Relaxed structures: AgHS

Films of AgHS with (110) faces were cut to different thicknesses. Each has the bulk's composition, and bare surfaces. Indices refer to the conventional cell of the ordered crystal (Ama2). The in-plane lattice was held at the bulk's, and all atoms relaxed.

AgHS (Ama2), relaxed in r2SCAN:
{"group": "Ama2", "cell": {"a": 6.039, "b": 6.26, "c": 5.66}, "sites": [["Ag", "4a", 0, 0, 0.9856], ["H", "4b", 0.25, 0.0786, 0.4855], ["S", "4b", 0.25, 0.2183, 0.3048]]}

AgHS (Ama2), relaxed in PBEsol (doubtful: it relaxed to a cell whose proportions differ from the given one's by over 8%):
{"group": "Ama2", "cell": {"a": 5.886, "b": 6.365, "c": 5.318}, "sites": [["Ag", "4a", 0, 0, 0.9687], ["H", "4b", 0.25, 0.0919, 0.5075], ["S", "4b", 0.25, 0.2183, 0.2997]]}

AgHS (Ama2), relaxed in HSE06 (doubtful: it relaxed to a cell whose proportions differ from the given one's by over 8%):
{"group": "Ama2", "cell": {"a": 6.233, "b": 6.04, "c": 5.923}, "sites": [["Ag", "4a", 0, 0, 0.0048], ["H", "4b", 0.25, 0.0665, 0.4658], ["S", "4b", 0.25, 0.223, 0.3052]]}

The (110) surface of AgHS (Ama2), 4.3 Å film, relaxed in r2SCAN:
12
Lattice="8.6951 0 0 0 5.6613 0 0 0 16.525" pbc="T T F"
H 0.282 3.735 5.829
S 4.03 3.682 6.719
S 8.173 3.91 6.896
H 2.875 3.433 7.378
Ag 5.328 2.299 8.187
Ag 0.951 5.294 8.178
Ag 0.714 2.463 8.347
Ag 5.033 5.13 8.338
H 7.485 0.603 9.147
S 2.188 1.079 9.629
S 6.33 0.851 9.806
H 1.384 0.904 10.696

The (110) surface of AgHS (Ama2), 4.3 Å film, relaxed in PBEsol:
12
Lattice="8.6717 0 0 0 5.3137 0 0 0 16.525" pbc="T T F"
H 0.078 3.193 5.87
S 3.813 3.644 6.898
S 8.099 3.738 6.932
H 2.911 2.964 7.669
Ag 5.62 2.506 8.001
Ag 1.206 4.935 7.988
Ag 0.455 2.278 8.537
Ag 4.713 5.163 8.524
H 7.422 0.308 8.856
S 6.52 0.987 9.627
S 2.234 1.081 9.593
H 1.583 0.536 10.655

The (110) surface of AgHS (Ama2), 4.3 Å film, relaxed in HSE06:
12
Lattice="8.6525 0 0 0 5.9338 0 0 0 16.525" pbc="T T F"
H 0.577 3.963 5.801
S 4.303 3.831 6.6
S 8.328 3.997 6.799
H 3.029 3.812 7.037
Ag 0.854 5.475 8.248
Ag 5.167 2.351 8.26
Ag 0.803 2.508 8.277
Ag 5.143 5.318 8.265
H 7.281 0.845 9.488
S 1.982 1.03 9.726
S 6.007 0.864 9.925
H 1.08 0.996 10.724

The (110) surface of AgHS (Ama2), 6.5 Å film, relaxed in r2SCAN:
18
Lattice="8.6951 0 0 0 5.6613 0 0 0 18.6836" pbc="T T F"
H 4.34 3.216 6.472
S 0.579 3.686 6.626
H 1.041 2.495 7.045
S 4.704 4.356 7.087
Ag 7.032 3.743 7.494
H 5.79 1.012 7.967
Ag 1.423 5.08 8.377
S 5.949 1.482 9.219
Ag 8.356 1.698 9.342
Ag 4.009 3.897 9.342
S 2.069 1.482 9.465
Ag 6.595 5.08 10.306
H 2.228 1.012 10.716
Ag 0.986 3.743 11.189
H 6.977 2.495 11.638
S 3.313 4.356 11.597
S 7.438 3.686 12.058
H 3.677 3.216 12.211

The (110) surface of AgHS (Ama2), 6.5 Å film, relaxed in PBEsol:
18
Lattice="8.6717 0 0 0 5.3137 0 0 0 18.6836" pbc="T T F"
H 4.401 3.119 6.388
S 0.579 3.401 6.552
H 0.952 2.164 6.977
S 4.758 4.177 7.165
Ag 7.066 3.57 7.465
H 5.742 0.976 8.015
Ag 1.361 4.703 8.372
S 5.946 1.435 9.284
Ag 8.334 1.693 9.342
Ag 3.998 3.526 9.342
S 2.05 1.435 9.4
Ag 6.635 4.703 10.312
H 2.253 0.976 10.669
Ag 0.93 3.57 11.219
S 3.238 4.177 11.518
H 7.044 2.164 11.706
S 7.417 3.401 12.132
H 3.595 3.119 12.295

The (110) surface of AgHS (Ama2), 8.6 Å film, relaxed in r2SCAN:
24
Lattice="8.6951 0 0 0 5.6613 0 0 0 20.8421" pbc="T T F"
H 8.47 3.073 6.213
S 7.973 4.175 6.801
S 3.459 3.634 6.945
H 2.944 2.552 7.559
Ag 5.84 3.179 7.721
Ag 1.515 5.068 7.76
H 6.867 0.408 8.776
Ag 4.021 5.046 8.967
Ag 8.35 3.324 9.125
S 5.847 1.128 9.28
S 1.299 1.245 9.431
H 0.299 0.55 10.006
H 5.375 3.381 10.836
S 4.375 4.075 11.411
S 8.522 3.959 11.562
Ag 6.019 0.493 11.717
Ag 1.654 2.215 11.875
H 7.503 3.239 12.066
Ag 8.529 0.348 13.121
Ag 4.159 2.237 13.082
H 2.73 5.382 13.283
S 2.215 0.803 13.897
S 6.396 1.344 14.041
H 5.899 0.243 14.629

The (110) surface of AgHS (Ama2), 8.6 Å film, relaxed in PBEsol:
24
Lattice="8.6717 0 0 0 5.3137 0 0 0 20.8421" pbc="T T F"
H 8.352 2.839 6.185
S 7.94 3.974 6.803
S 3.517 3.439 6.95
H 3.016 2.313 7.535
Ag 1.487 4.74 7.668
Ag 5.821 3.09 7.81
H 6.855 0.301 8.879
Ag 3.884 4.877 9.005
Ag 8.334 3.08 9.084
S 5.851 1.088 9.361
S 1.45 1.204 9.433
H 0.552 0.387 10.058
H 5.107 3.043 10.784
S 4.209 3.861 11.409
S 8.48 3.745 11.481
Ag 5.997 0.423 11.758
Ag 1.775 2.22 11.837
H 7.475 2.958 11.963
Ag 8.51 0.434 13.032
Ag 4.172 2.083 13.175
H 2.642 4.97 13.307
S 2.142 0.782 13.892
S 6.391 1.317 14.039
H 5.978 0.182 14.657

The (110) surface of AgHS (Ama2), 8.6 Å film, relaxed in HSE06:
24
Lattice="8.6525 0 0 0 5.9338 0 0 0 20.8421" pbc="T T F"
H 8.389 3.269 6.207
S 7.863 4.306 6.879
S 3.384 3.888 6.988
H 2.804 2.835 7.588
Ag 5.727 3.229 7.728
Ag 1.404 5.358 7.712
H 6.775 0.489 8.739
Ag 3.972 5.309 8.98
Ag 8.366 3.358 9.138
S 5.747 1.166 9.27
S 1.263 1.247 9.432
H 0.305 0.536 10.054
H 5.342 3.503 10.788
S 4.383 4.214 11.41
S 8.552 4.133 11.572
Ag 5.933 0.391 11.705
Ag 1.675 2.342 11.862
H 7.524 3.456 12.103
Ag 8.572 0.262 13.114
Ag 4.242 2.391 13.13
H 2.842 5.802 13.254
S 2.262 0.921 13.854
S 6.436 1.339 13.964
H 5.91 0.302 14.635

The (110) surface of AgHS (Ama2), 10.8 Å film, relaxed in r2SCAN:
30
Lattice="8.6951 0 0 0 5.6613 0 0 0 23.0007" pbc="T T F"
H 8.593 3.089 6.164
S 8.108 4.15 6.83
S 3.502 3.613 7.093
Ag 5.912 3.292 7.627
H 3.1 2.52 7.768
Ag 1.519 4.997 7.981
H 6.947 0.378 8.638
Ag 8.422 3.001 9.088
Ag 4.117 5.095 9.084
S 5.994 1.161 9.173
S 1.537 1.234 9.573
H 0.862 0.566 10.524
H 4.614 2.847 11.075
Ag 6.013 0.22 11.5
Ag 1.665 3.379 11.5
S 4.055 3.985 11.529
S 7.971 3.985 11.472
H 7.412 2.847 11.926
H 2.469 0.566 12.476
S 1.794 1.234 13.428
S 6.033 1.161 13.827
Ag 3.604 3.001 13.913
Ag 7.909 5.095 13.917
H 5.079 0.378 14.363
Ag 1.812 4.997 15.019
H 0.231 2.52 15.232
Ag 6.114 3.292 15.373
S 8.524 3.613 15.907
S 3.918 4.15 16.171
H 3.433 3.089 16.837

The (110) surface of AgHS (Ama2), 10.8 Å film, relaxed in PBEsol:
30
Lattice="8.6717 0 0 0 5.3137 0 0 0 23.0007" pbc="T T F"
H 8.595 2.779 6.219
S 8.174 3.919 6.826
S 3.603 3.408 7.113
Ag 5.97 3.221 7.633
H 3.251 2.272 7.781
Ag 1.585 4.675 7.946
H 6.973 0.236 8.694
Ag 8.392 2.857 9.126
Ag 4.099 4.883 9.139
S 6.089 1.139 9.205
S 1.641 1.221 9.559
H 1.048 0.442 10.507
H 4.551 2.584 11.086
Ag 5.997 0.271 11.5
Ag 1.661 3.24 11.5
S 4.034 3.772 11.52
S 7.96 3.772 11.481
H 7.442 2.584 11.915
H 2.274 0.442 12.493
S 1.681 1.221 13.442
S 5.904 1.139 13.795
Ag 3.601 2.857 13.875
Ag 7.895 4.883 13.861
H 5.021 0.236 14.307
Ag 1.737 4.675 15.054
H 0.071 2.272 15.22
Ag 6.024 3.221 15.368
S 8.391 3.408 15.888
S 3.819 3.919 16.175
H 3.399 2.779 16.782

The (110) surface of AgHS (Ama2), 10.8 Å film, relaxed in HSE06:
30
Lattice="8.6525 0 0 0 5.9338 0 0 0 23.0007" pbc="T T F"
H 8.289 3.335 6.137
S 7.785 4.289 6.933
S 3.288 3.934 7.07
H 2.74 2.849 7.642
Ag 5.614 3.272 7.728
Ag 1.232 5.321 7.864
H 6.654 0.444 8.547
Ag 8.323 3.047 9.066
Ag 3.849 5.334 9.118
S 5.719 1.152 9.197
S 1.402 1.228 9.549
H 0.688 0.571 10.477
H 4.648 3.086 11.033
Ag 5.984 0.112 11.5
Ag 1.657 3.328 11.5
S 4.009 4.152 11.542
S 7.958 4.152 11.459
H 7.319 3.086 11.967
H 2.626 0.571 12.523
S 1.913 1.228 13.452
S 6.249 1.152 13.804
Ag 3.645 3.047 13.935
Ag 8.119 5.334 13.882
H 5.313 0.444 14.454
Ag 2.082 5.321 15.136
Ag 6.353 3.272 15.272
H 0.575 2.849 15.358
S 0.027 3.934 15.93
S 4.182 4.289 16.068
H 3.678 3.335 16.864
